Relaxed structures: P4/mbm V3B2(100) on P42/mnm GeO2(100)

3 cells of V3B2(100) on 4 of GeO2(100), with [001] along [001]; the film is strained by +2.9% and −4.2% in the plane and +0.6% along its normal. The learned potential PET-MAD placed the film on the substrate, for up to three pairs of terminations. DFT then relaxed up to 6 Å on each side of the interface, with the rest of the substrate held and the rest of the film rigid, and the same atoms of each slab alone.

The interface (24 B, 32 Ge, 64 O and 36 V atoms), relaxed in r2SCAN+rVV10:
156
Lattice="2.8753 0 0 0 17.5983 0 0 0 43.2" pbc="T T F"
O 2.874 1.603 7.013
O 2.874 6.002 7.013
O 2.874 10.402 7.013
O 2.874 14.802 7.013
Ge 1.437 2.125 7.986
Ge 1.437 6.524 7.986
Ge 1.437 10.924 7.986
Ge 1.437 15.323 7.986
O 0 3.203 8.756
O 0 7.603 8.756
O 0 12.002 8.756
O 0 16.402 8.756
O 1.438 0.923 9.37
O 1.438 5.323 9.37
O 1.438 9.722 9.37
O 1.438 14.122 9.37
Ge 0 0.002 10.184
Ge 0 4.402 10.184
Ge 0 8.802 10.184
Ge 0 13.201 10.184
O 1.438 3.545 11.029
O 1.438 7.944 11.029
O 1.438 12.344 11.029
O 1.438 16.743 11.029
O 0 1.345 11.536
O 0 5.744 11.536
O 0 10.144 11.536
O 0 14.543 11.536
Ge 1.438 2.2 12.387
Ge 1.438 6.599 12.387
Ge 1.438 10.999 12.387
Ge 1.438 15.399 12.387
O 0 3.055 13.243
O 0 7.455 13.243
O 0 11.855 13.243
O 0 16.254 13.243
O 1.438 0.856 13.731
O 1.438 5.255 13.731
O 1.438 9.655 13.731
O 1.438 14.054 13.731
Ge 0 0 14.587
Ge 0 4.4 14.587
Ge 0 8.799 14.587
Ge 0 13.199 14.587
O 1.438 3.544 15.442
O 1.438 7.943 15.442
O 1.438 12.343 15.442
O 1.438 16.743 15.442
O 0 1.344 15.931
O 0 5.744 15.931
O 0 10.143 15.931
O 0 14.543 15.931
Ge 1.438 2.2 16.787
Ge 1.438 6.599 16.787
Ge 1.438 10.999 16.787
Ge 1.438 15.399 16.787
O 0 3.055 17.642
O 0 7.455 17.642
O 0 11.855 17.642
O 0 16.254 17.642
O 1.438 0.856 18.131
O 1.438 5.255 18.131
O 1.438 9.655 18.131
O 1.438 14.054 18.131
Ge 0 0 18.986
Ge 0 4.4 18.986
Ge 0 8.799 18.986
Ge 0 13.199 18.986
O 1.438 3.546 19.825
O 1.438 7.955 19.831
O 1.438 12.341 19.869
O 1.438 16.747 19.857
O 2.874 1.342 20.281
O 2.874 5.756 20.279
O 0.001 14.562 20.344
O 2.874 10.119 20.405
Ge 1.436 2.209 21.141
Ge 1.436 6.576 21.153
Ge 1.437 10.985 21.248
Ge 1.438 15.433 21.191
O 2.874 3.019 22.002
O 2.874 7.472 21.988
O 2.874 11.836 22.12
O 0 16.243 22.135
O 1.439 0.835 22.452
O 1.438 5.284 22.479
O 1.438 14.076 22.521
O 1.436 9.652 22.718
Ge 0.001 0.123 23.391
Ge 0 4.407 23.403
Ge 2.874 8.676 23.444
Ge 0 13.295 23.388
O 1.437 2.239 24.92
O 1.437 6.07 25.15
O 1.437 11.524 25.097
O 1.437 15.574 25.212
V 2.874 1.138 25.835
V 2.874 7.267 25.807
V 2.874 12.714 25.813
B 1.436 14.448 26.051
B 1.437 2.768 26.209
B 1.437 8.691 26.407
V 1.437 16.719 26.598
V 1.437 5.113 26.737
V 1.437 10.903 26.799
B 1.437 13.192 27.439
B 1.437 1.434 27.461
B 1.437 7.383 27.531
V 2.874 3.198 27.817
V 2.874 9.078 27.901
V 2.874 14.858 27.868
V 2.874 0.223 28.629
V 2.874 6.094 28.594
V 2.874 11.959 28.651
B 1.437 4.416 29
B 1.437 16.145 28.982
B 1.437 10.297 29.072
V 1.437 2.117 29.655
V 1.437 7.993 29.707
V 1.437 13.865 29.652
B 1.437 5.704 30.288
B 1.437 11.591 30.31
B 1.437 17.438 30.277
V 2.874 4.009 30.671
V 2.874 9.883 30.713
V 2.874 15.746 30.683
V 2.874 1.083 31.504
V 2.874 6.949 31.504
V 2.874 12.815 31.504
B 1.436 2.77 31.898
B 1.436 8.636 31.898
B 1.436 14.502 31.898
V 1.436 5.055 32.512
V 1.436 10.921 32.512
V 1.436 16.787 32.512
B 1.436 1.481 33.176
B 1.436 7.347 33.176
B 1.436 13.213 33.176
V 2.874 3.151 33.561
V 2.874 9.017 33.561
V 2.874 14.883 33.561
V 2.873 0.236 34.338
V 2.873 6.102 34.338
V 2.873 11.968 34.338
B 1.438 4.367 34.708
B 1.438 10.234 34.708
B 1.438 16.1 34.708
V 1.438 2.119 35.493
V 1.438 7.985 35.493
V 1.438 13.851 35.493
B 1.436 5.638 35.892
B 1.436 11.504 35.892
B 1.436 17.37 35.892
V 2.874 4.142 36.288
V 2.874 10.008 36.288
V 2.874 15.874 36.288

The strained slab of P4/mbm V3B2(100) alone (24 B and 36 V atoms), relaxed in r2SCAN+rVV10:
60
Lattice="2.8753 0 0 0 17.5983 0 0 0 24" pbc="T T F"
V 2.871 1.198 6.795
V 2.871 7.064 6.795
V 2.871 12.93 6.795
B 1.433 2.706 7.185
B 1.433 8.572 7.185
B 1.433 14.439 7.185
V 1.433 5.093 7.592
V 1.433 10.959 7.592
V 1.433 16.826 7.592
B 1.433 1.445 8.391
B 1.433 7.311 8.391
B 1.433 13.178 8.391
V 2.871 3.206 8.736
V 2.871 9.072 8.736
V 2.871 14.938 8.736
V 2.871 0.235 9.527
V 2.871 6.101 9.527
V 2.871 11.967 9.527
B 1.433 4.44 9.913
B 1.433 10.306 9.913
B 1.433 16.172 9.913
V 1.433 2.146 10.566
V 1.433 8.012 10.566
V 1.433 13.878 10.566
B 1.433 5.723 11.194
B 1.433 11.589 11.194
B 1.433 17.455 11.194
V 2.871 4.025 11.583
V 2.871 9.891 11.583
V 2.871 15.757 11.583
V 2.871 1.098 12.403
V 2.871 6.964 12.403
V 2.871 12.83 12.403
B 1.433 2.786 12.798
B 1.433 8.652 12.798
B 1.433 14.518 12.798
V 1.433 5.07 13.412
V 1.433 10.936 13.412
V 1.433 16.802 13.412
B 1.433 1.497 14.075
B 1.433 7.363 14.075
B 1.433 13.229 14.075
V 2.871 3.167 14.461
V 2.871 9.033 14.461
V 2.871 14.899 14.461
V 2.87 0.251 15.238
V 2.87 6.117 15.238
V 2.87 11.983 15.238
B 1.435 4.383 15.607
B 1.435 10.249 15.607
B 1.435 16.115 15.607
V 1.435 2.134 16.393
V 1.435 8 16.393
V 1.435 13.866 16.393
B 1.433 5.654 16.792
B 1.433 11.52 16.792
B 1.433 17.386 16.792
V 2.871 4.157 17.187
V 2.871 10.024 17.187
V 2.871 15.89 17.187

The interface (24 B, 32 Ge, 64 O and 36 V atoms), relaxed in r2SCAN+rVV10:
156
Lattice="2.8753 0 0 0 17.5983 0 0 0 43.2" pbc="T T F"
O 2.874 1.603 6.759
O 2.874 6.002 6.759
O 2.874 10.402 6.759
O 2.874 14.802 6.759
Ge 1.437 2.125 7.731
Ge 1.437 6.524 7.731
Ge 1.437 10.924 7.731
Ge 1.437 15.323 7.731
O 0 3.203 8.502
O 0 7.603 8.502
O 0 12.002 8.502
O 0 16.402 8.502
O 1.438 0.923 9.116
O 1.438 5.323 9.116
O 1.438 9.722 9.116
O 1.438 14.122 9.116
Ge 0 0.002 9.93
Ge 0 4.402 9.93
Ge 0 8.802 9.93
Ge 0 13.201 9.93
O 1.438 3.545 10.774
O 1.438 7.944 10.774
O 1.438 12.344 10.774
O 1.438 16.743 10.774
O 0 1.345 11.282
O 0 5.744 11.282
O 0 10.144 11.282
O 0 14.543 11.282
Ge 1.438 2.2 12.133
Ge 1.438 6.599 12.133
Ge 1.438 10.999 12.133
Ge 1.438 15.399 12.133
O 0 3.055 12.988
O 0 7.455 12.988
O 0 11.855 12.988
O 0 16.254 12.988
O 1.438 0.856 13.477
O 1.438 5.255 13.477
O 1.438 9.655 13.477
O 1.438 14.054 13.477
Ge 0 0 14.332
Ge 0 4.4 14.332
Ge 0 8.799 14.332
Ge 0 13.199 14.332
O 1.438 3.544 15.188
O 1.438 7.943 15.188
O 1.438 12.343 15.188
O 1.438 16.743 15.188
O 0 1.344 15.677
O 0 5.744 15.677
O 0 10.143 15.677
O 0 14.543 15.677
Ge 1.438 2.2 16.532
Ge 1.438 6.599 16.532
Ge 1.438 10.999 16.532
Ge 1.438 15.399 16.532
O 0 3.055 17.388
O 0 7.455 17.388
O 0 11.855 17.388
O 0 16.254 17.388
O 1.438 0.856 17.876
O 1.438 5.255 17.876
O 1.438 9.655 17.876
O 1.438 14.054 17.876
Ge 0 0 18.732
Ge 0 4.4 18.732
Ge 0 8.799 18.732
Ge 0 13.199 18.732
O 1.433 3.55 19.536
O 1.45 7.933 19.585
O 1.44 12.345 19.604
O 1.427 16.734 19.609
O 2.856 1.345 20.012
O 0.017 5.723 20.073
O 0.015 10.122 20.149
O 2.855 14.536 20.169
Ge 1.415 2.237 20.829
Ge 1.467 6.557 20.927
Ge 1.452 11.001 20.992
Ge 1.409 15.434 20.993
O 2.854 3.08 21.653
O 0.057 7.476 21.742
O 0.009 11.895 21.832
O 2.839 16.303 21.887
O 1.371 0.951 22.187
O 1.44 5.313 22.328
O 1.518 9.728 22.468
O 1.388 14.148 22.474
Ge 2.799 0.233 23.102
Ge 0.162 8.638 23.145
Ge 2.861 4.316 23.163
Ge 2.818 13.214 23.242
O 1.65 7.919 24.084
O 0.892 5.532 25.234
O 1.146 11.177 25.192
O 1.19 16.837 25.257
V 2.614 0.291 25.802
V 2.334 6.568 25.808
V 2.582 12.18 25.812
B 2.511 2.628 26.606
B 2.548 8.523 26.744
B 2.553 14.27 26.7
V 1.038 4.347 26.812
V 1.104 10.181 26.869
V 1.118 15.944 26.927
V 1.097 1.397 27.693
V 1.076 7.322 27.818
V 1.107 13.106 27.786
B 2.499 5.596 28.034
B 2.541 11.416 28.068
B 2.543 17.269 28.062
V 2.508 3.313 28.736
V 2.533 9.199 28.814
V 2.543 15.016 28.798
B 2.532 0.998 29.367
B 2.514 6.867 29.416
B 2.538 12.716 29.413
V 1.075 5.184 29.761
V 1.096 11.042 29.799
V 1.098 16.916 29.788
V 1.088 2.247 30.56
V 1.088 8.111 30.601
V 1.096 13.975 30.587
B 2.521 3.94 30.968
B 2.529 9.809 31
B 2.532 15.675 30.987
V 2.528 0.354 31.626
V 2.528 6.22 31.626
V 2.528 12.086 31.626
B 2.528 2.641 32.247
B 2.528 8.507 32.247
B 2.528 14.373 32.247
V 1.089 4.34 32.657
V 1.089 10.207 32.657
V 1.089 16.073 32.657
V 1.09 1.382 33.428
V 1.09 7.248 33.428
V 1.09 13.114 33.428
B 2.528 5.572 33.892
B 2.528 11.438 33.892
B 2.528 17.304 33.892
V 2.527 3.29 34.439
V 2.527 9.156 34.439
V 2.527 15.022 34.439
B 2.528 1.052 35.117
B 2.528 6.918 35.117
B 2.528 12.784 35.117
V 1.09 5.214 35.562
V 1.09 11.08 35.562
V 1.09 16.946 35.562
V 1.091 2.36 36.232
V 1.091 8.226 36.232
V 1.091 14.092 36.232
B 2.527 3.896 36.492
B 2.527 9.762 36.492
B 2.527 15.628 36.492

The strained slab of P4/mbm V3B2(100) alone (24 B and 36 V atoms), relaxed in r2SCAN+rVV10:
60
Lattice="2.8753 0 0 0 17.5983 0 0 0 24" pbc="T T F"
V 2.521 0.455 6.729
V 2.521 6.321 6.729
V 2.521 12.187 6.729
B 2.52 2.65 7.391
B 2.52 8.516 7.391
B 2.52 14.382 7.391
V 1.083 4.329 7.705
V 1.083 10.195 7.705
V 1.083 16.061 7.705
V 1.083 1.38 8.464
V 1.083 7.247 8.464
V 1.083 13.113 8.464
B 2.52 5.574 8.869
B 2.52 11.44 8.869
B 2.52 17.306 8.869
V 2.52 3.321 9.533
V 2.52 9.187 9.533
V 2.52 15.053 9.533
B 2.52 1.018 10.16
B 2.52 6.884 10.16
B 2.52 12.75 10.16
V 1.082 5.199 10.556
V 1.082 11.065 10.556
V 1.082 16.931 10.556
V 1.082 2.256 11.344
V 1.082 8.123 11.344
V 1.082 13.989 11.344
B 2.52 3.95 11.75
B 2.52 9.816 11.75
B 2.52 15.682 11.75
V 2.52 0.364 12.392
V 2.52 6.23 12.392
V 2.52 12.096 12.392
B 2.52 2.651 13.013
B 2.52 8.517 13.013
B 2.52 14.383 13.013
V 1.082 4.351 13.423
V 1.082 10.217 13.423
V 1.082 16.083 13.423
V 1.083 1.392 14.194
V 1.083 7.258 14.194
V 1.083 13.124 14.194
B 2.52 5.582 14.658
B 2.52 11.448 14.658
B 2.52 17.314 14.658
V 2.52 3.3 15.205
V 2.52 9.166 15.205
V 2.52 15.032 15.205
B 2.52 1.062 15.883
B 2.52 6.928 15.883
B 2.52 12.795 15.883
V 1.082 5.224 16.328
V 1.082 11.09 16.328
V 1.082 16.957 16.328
V 1.083 2.37 16.998
V 1.083 8.236 16.998
V 1.083 14.103 16.998
B 2.52 3.906 17.258
B 2.52 9.773 17.258
B 2.52 15.639 17.258

The interface (24 B, 32 Ge, 64 O and 36 V atoms), relaxed in r2SCAN+rVV10:
156
Lattice="2.8753 0 0 0 17.5983 0 0 0 43.2" pbc="T T F"
O 2.874 1.603 7.136
O 2.874 6.002 7.136
O 2.874 10.402 7.136
O 2.874 14.802 7.136
Ge 1.437 2.125 8.108
Ge 1.437 6.524 8.108
Ge 1.437 10.924 8.108
Ge 1.437 15.323 8.108
O 0 3.203 8.878
O 0 7.603 8.878
O 0 12.002 8.878
O 0 16.402 8.878
O 1.438 0.923 9.492
O 1.438 5.323 9.492
O 1.438 9.722 9.492
O 1.438 14.122 9.492
Ge 0 0.002 10.306
Ge 0 4.402 10.306
Ge 0 8.802 10.306
Ge 0 13.201 10.306
O 1.438 3.545 11.151
O 1.438 7.944 11.151
O 1.438 12.344 11.151
O 1.438 16.743 11.151
O 0 1.345 11.658
O 0 5.744 11.658
O 0 10.144 11.658
O 0 14.543 11.658
Ge 1.438 2.2 12.509
Ge 1.438 6.599 12.509
Ge 1.438 10.999 12.509
Ge 1.438 15.399 12.509
O 0 3.055 13.365
O 0 7.455 13.365
O 0 11.855 13.365
O 0 16.254 13.365
O 1.438 0.856 13.853
O 1.438 5.255 13.853
O 1.438 9.655 13.853
O 1.438 14.054 13.853
Ge 0 0 14.709
Ge 0 4.4 14.709
Ge 0 8.799 14.709
Ge 0 13.199 14.709
O 1.438 3.544 15.565
O 1.438 7.943 15.565
O 1.438 12.343 15.565
O 1.438 16.743 15.565
O 0 1.344 16.053
O 0 5.744 16.053
O 0 10.143 16.053
O 0 14.543 16.053
Ge 1.438 2.2 16.909
Ge 1.438 6.599 16.909
Ge 1.438 10.999 16.909
Ge 1.438 15.399 16.909
O 0 3.055 17.765
O 0 7.455 17.765
O 0 11.855 17.765
O 0 16.254 17.765
O 1.438 0.856 18.253
O 1.438 5.255 18.253
O 1.438 9.655 18.253
O 1.438 14.054 18.253
Ge 0 0 19.109
Ge 0 4.4 19.109
Ge 0 8.799 19.109
Ge 0 13.199 19.109
O 1.438 3.568 19.965
O 1.438 7.958 19.977
O 1.438 12.336 19.958
O 1.438 16.736 19.974
O 0 1.373 20.418
O 0.002 5.786 20.375
O 0 10.128 20.502
O 0 14.51 20.48
Ge 1.437 2.227 21.263
Ge 1.44 6.57 21.26
Ge 1.438 11.052 21.337
Ge 1.438 15.334 21.357
O 2.875 3.036 22.168
O 0.002 7.425 22.18
O 0.001 11.83 22.226
O 0.001 16.248 22.153
O 1.439 5.216 22.501
O 1.437 0.92 22.589
O 1.438 9.625 22.748
O 1.438 14.017 22.739
Ge 0 0.052 23.393
Ge 0.001 4.398 23.481
Ge 0.001 8.735 23.46
Ge 0 13.209 23.743
O 1.439 16.849 24.247
O 1.438 12.075 24.51
O 1.439 6.274 24.842
O 0.001 1.39 24.902
B 0.001 2.681 25.406
B 0.001 8.772 25.428
B 0 14.315 25.545
V 1.439 4.486 25.715
V 1.439 10.45 25.705
V 1.439 15.901 25.879
V 1.439 7.084 26.397
V 1.439 1.207 26.505
V 1.438 12.962 26.555
B 0.001 17.134 27.036
B 0.001 5.456 27.066
B 0.001 11.349 27.052
V 0.001 3.224 27.54
V 0.001 9.135 27.54
V 0 14.901 27.651
B 0.001 0.899 28.212
B 0.001 6.808 28.189
B 0.001 12.661 28.238
V 1.439 5.12 28.641
V 1.439 10.977 28.653
V 1.438 16.844 28.66
V 1.439 2.155 29.368
V 1.439 8.049 29.368
V 1.438 13.897 29.425
B 0.001 3.845 29.804
B 0.001 9.719 29.811
B 0.001 15.587 29.836
V 0.001 6.159 30.445
V 0.001 0.29 30.451
V 0.001 12.013 30.461
B 0.001 2.565 31.087
B 0.001 8.431 31.087
B 0.001 14.297 31.087
V 1.439 4.254 31.481
V 1.439 10.12 31.481
V 1.439 15.986 31.481
V 1.439 1.319 32.273
V 1.439 7.185 32.273
V 1.439 13.052 32.273
B 0.001 5.502 32.676
B 0.001 11.368 32.676
B 0.001 17.234 32.676
V 0.001 3.2 33.302
V 0.001 9.066 33.302
V 0.001 14.932 33.302
B 0 0.958 33.976
B 0 6.824 33.976
B 0 12.69 33.976
V 1.439 5.148 34.355
V 1.439 11.014 34.355
V 1.439 16.881 34.355
V 1.44 2.202 35.127
V 1.44 8.068 35.127
V 1.44 13.934 35.127
B 0.001 3.844 35.419
B 0.001 9.71 35.419
B 0.001 15.576 35.419
V 0.001 0.085 36.101
V 0.001 5.951 36.101
V 0.001 11.817 36.101

The strained slab of P4/mbm V3B2(100) alone (24 B and 36 V atoms), relaxed in r2SCAN+rVV10:
60
Lattice="2.8753 0 0 0 17.5983 0 0 0 24" pbc="T T F"
B 0.001 2.588 6.707
B 0.001 8.454 6.707
B 0.001 14.32 6.707
V 1.438 4.124 6.989
V 1.438 9.99 6.989
V 1.438 15.857 6.989
V 1.438 1.307 7.652
V 1.438 7.173 7.652
V 1.438 13.039 7.652
B 0.001 5.458 8.096
B 0.001 11.325 8.096
B 0.001 17.191 8.096
V 0.001 3.232 8.779
V 0.001 9.098 8.779
V 0.001 14.964 8.779
B 0.001 0.927 9.329
B 0.001 6.793 9.329
B 0.001 12.659 9.329
V 1.438 5.13 9.797
V 1.438 10.996 9.797
V 1.438 16.862 9.797
V 1.438 2.166 10.558
V 1.438 8.032 10.558
V 1.438 13.898 10.558
B 0.001 3.867 10.981
B 0.001 9.733 10.981
B 0.001 15.599 10.981
V 0.001 0.294 11.601
V 0.001 6.16 11.601
V 0.001 12.026 11.601
B 0 2.57 12.245
B 0 8.436 12.245
B 0 14.302 12.245
V 1.438 4.259 12.639
V 1.438 10.125 12.639
V 1.438 15.991 12.639
V 1.439 1.324 13.431
V 1.439 7.191 13.431
V 1.439 13.057 13.431
B 0.001 5.507 13.834
B 0.001 11.373 13.834
B 0.001 17.239 13.834
V 0.001 3.205 14.46
V 0.001 9.071 14.46
V 0.001 14.937 14.46
B 0 0.963 15.133
B 0 6.829 15.133
B 0 12.695 15.133
V 1.439 5.154 15.512
V 1.439 11.02 15.512
V 1.439 16.886 15.512
V 1.44 2.207 16.284
V 1.44 8.073 16.284
V 1.44 13.939 16.284
B 0.001 3.849 16.577
B 0.001 9.715 16.577
B 0.001 15.581 16.577
V 0.001 0.09 17.259
V 0.001 5.957 17.259
V 0.001 11.823 17.259
